Relaxed surfaces of MnSi (P21/c)

Miller indices refer to the conventional cell with roughly a = 4.5 Å, b = 4.5 Å, c = 5.4 Å, beta = 119.3°. A slab's termination, or an adsorbate's site, needn't be the most stable one. Unless it was free, the lattice is the bulk crystal's, which may come from another functional.

A (10-1) slab (12 Mn and 12 Si atoms, net moment 25.7 μB), relaxed in r2SCAN:
24
Lattice="4.5084 0 0 0 5.011 0 0 0 24.9956" pbc="T T F"
Si 0.563 0.944 7.192
Mn 0.759 3.393 7.184
Si 3.061 4.264 7.294
Mn 2.861 1.832 7.519
Mn 1.635 4.899 9.109
Si 3.896 0.781 9.434
Si 1.583 2.449 9.402
Mn 3.851 3.347 9.584
Mn 0.62 1.552 11.308
Si 0.662 4.113 11.379
Si 2.885 2.407 11.559
Mn 2.892 4.962 11.604
Si 1.623 0.765 13.437
Mn 1.617 3.222 13.391
Si 3.847 4.071 13.616
Mn 3.888 1.621 13.688
Mn 0.657 4.837 15.411
Si 2.925 0.724 15.594
Si 0.612 2.392 15.562
Mn 2.873 3.284 15.887
Mn 1.647 1.34 17.477
Si 1.447 3.92 17.702
Si 3.946 2.229 17.804
Mn 3.749 4.791 17.812

A (100) slab (12 Mn and 12 Si atoms, net moment 27.2 μB), relaxed in r2SCAN:
24
Lattice="4.5084 0 0 0 5.3006 0 0 0 24.6331" pbc="T T F"
Si 3.602 2.516 7.125
Si 3.161 5.166 7.125
Mn 1.422 1.602 7.556
Mn 0.832 4.252 7.556
Mn 3.912 0.95 9.139
Mn 2.85 3.6 9.139
Si 1.638 0.217 9.671
Si 0.617 2.868 9.671
Si 2.901 1.94 11.042
Si 3.862 4.591 11.042
Mn 0.639 1.202 11.601
Mn 1.616 3.853 11.601
Mn 2.893 0.512 13.032
Mn 3.87 3.162 13.032
Si 1.607 2.424 13.591
Si 0.647 5.074 13.591
Si 3.892 1.497 14.962
Si 2.871 4.147 14.962
Mn 1.658 0.765 15.494
Mn 0.596 3.415 15.494
Mn 3.677 0.112 17.077
Mn 3.086 2.762 17.077
Si 0.907 1.849 17.508
Si 1.347 4.499 17.508

A (001) slab (12 Mn and 12 Si atoms, net moment 26.7 μB), relaxed in r2SCAN:
24
Lattice="4.4886 0 0 0 4.5084 0 0 0 26.8408" pbc="T T F"
Mn 2.282 1.659 7.126
Si 0.053 0.682 7.24
Si 2.481 3.872 8.016
Mn 0.181 2.931 8.085
Mn 1.129 0.607 9.458
Si 3.324 1.584 9.561
Si 1.23 2.872 10.338
Mn 3.408 3.856 10.425
Si 2.007 0.634 11.846
Mn 4.317 1.618 11.784
Mn 2.1 2.877 12.75
Si 4.408 3.856 12.668
Mn 3.012 0.623 14.091
Si 0.703 1.602 14.173
Si 3.105 2.888 14.995
Mn 0.795 3.873 15.057
Mn 1.703 1.602 16.416
Si 3.882 0.617 16.502
Si 1.788 3.839 17.279
Mn 3.983 2.862 17.382
Mn 0.443 0.676 18.756
Si 2.631 1.618 18.825
Si 0.57 2.936 19.6
Mn 2.83 3.914 19.714

A (010) slab (12 Mn and 12 Si atoms, net moment 26 μB), relaxed in r2SCAN:
24
Lattice="4.4886 0 0 1.9116 4.632 0 0 0 26.5366" pbc="T T F"
Mn 4.181 1.692 7.18
Si 5.295 3.981 7.153
Si 1.928 1.953 8.083
Mn 3.063 4.181 8.073
Mn 3.374 0.496 9.408
Si 4.37 2.752 9.466
Si 1.191 0.41 10.364
Mn 2.074 2.795 10.378
Mn 4.293 1.821 11.666
Si 5.196 4.217 11.67
Si 1.98 1.901 12.611
Mn 3.018 4.13 12.638
Mn 3.382 0.502 13.898
Si 4.421 2.731 13.925
Si 1.204 0.415 14.866
Mn 2.108 2.811 14.871
Mn 4.326 1.837 16.158
Si 5.209 4.222 16.172
Si 2.03 1.88 17.071
Mn 3.026 4.136 17.128
Mn 3.338 0.451 18.463
Si 4.473 2.679 18.453
Si 1.105 0.651 19.384
Mn 2.22 2.94 19.356

A (012) slab (24 Mn and 24 Si atoms, net moment 54.8 μB), relaxed in r2SCAN:
48
Lattice="4.4886 0 0 1.9116 10.1369 0 0 0 25.3271" pbc="T T F"
Mn 3.556 7.573 7.134
Si 2.378 2.61 7.151
Mn 2.327 0.193 7.346
Si 3.217 5.157 7.412
Mn 4.595 1.766 7.615
Si 1.329 6.911 7.581
Si 2.031 9.453 7.786
Mn 0.958 4.396 7.853
Si 4.457 8.689 9.215
Mn 3.361 3.638 9.256
Mn 4.364 6.288 9.349
Si 3.28 1.231 9.554
Si 1.211 2.716 9.649
Mn 2.152 7.876 9.736
Mn 1.103 0.308 9.886
Si 2.059 5.496 9.939
Si 4.414 4.698 11.194
Mn 5.312 9.782 11.332
Mn 4.317 2.28 11.49
Si 5.202 7.349 11.545
Si 3.136 8.894 11.732
Mn 2.102 3.86 11.759
Si 2.004 1.444 12.01
Mn 3.025 6.473 11.965
Si 4.396 0.673 13.317
Mn 5.287 5.78 13.363
Si 0.687 3.36 13.595
Mn 1.721 8.394 13.569
Si 3.11 4.904 13.782
Mn 3.995 9.973 13.837
Mn 3 2.471 13.995
Si 3.898 7.556 14.133
Mn 0.809 1.809 15.441
Si 1.764 6.757 15.388
Mn 1.671 4.378 15.591
Si 2.612 9.537 15.678
Si 3.12 0.886 15.773
Mn 3.947 5.965 15.978
Si 3.855 3.565 16.112
Mn 4.95 8.615 16.071
Si 1.792 2.801 17.541
Mn 2.865 7.857 17.475
Mn 1.805 0.35 17.712
Si 2.494 5.342 17.746
Si 5.094 7.097 17.915
Mn 4.073 1.924 17.981
Mn 4.756 4.68 18.193
Si 5.933 9.644 18.176
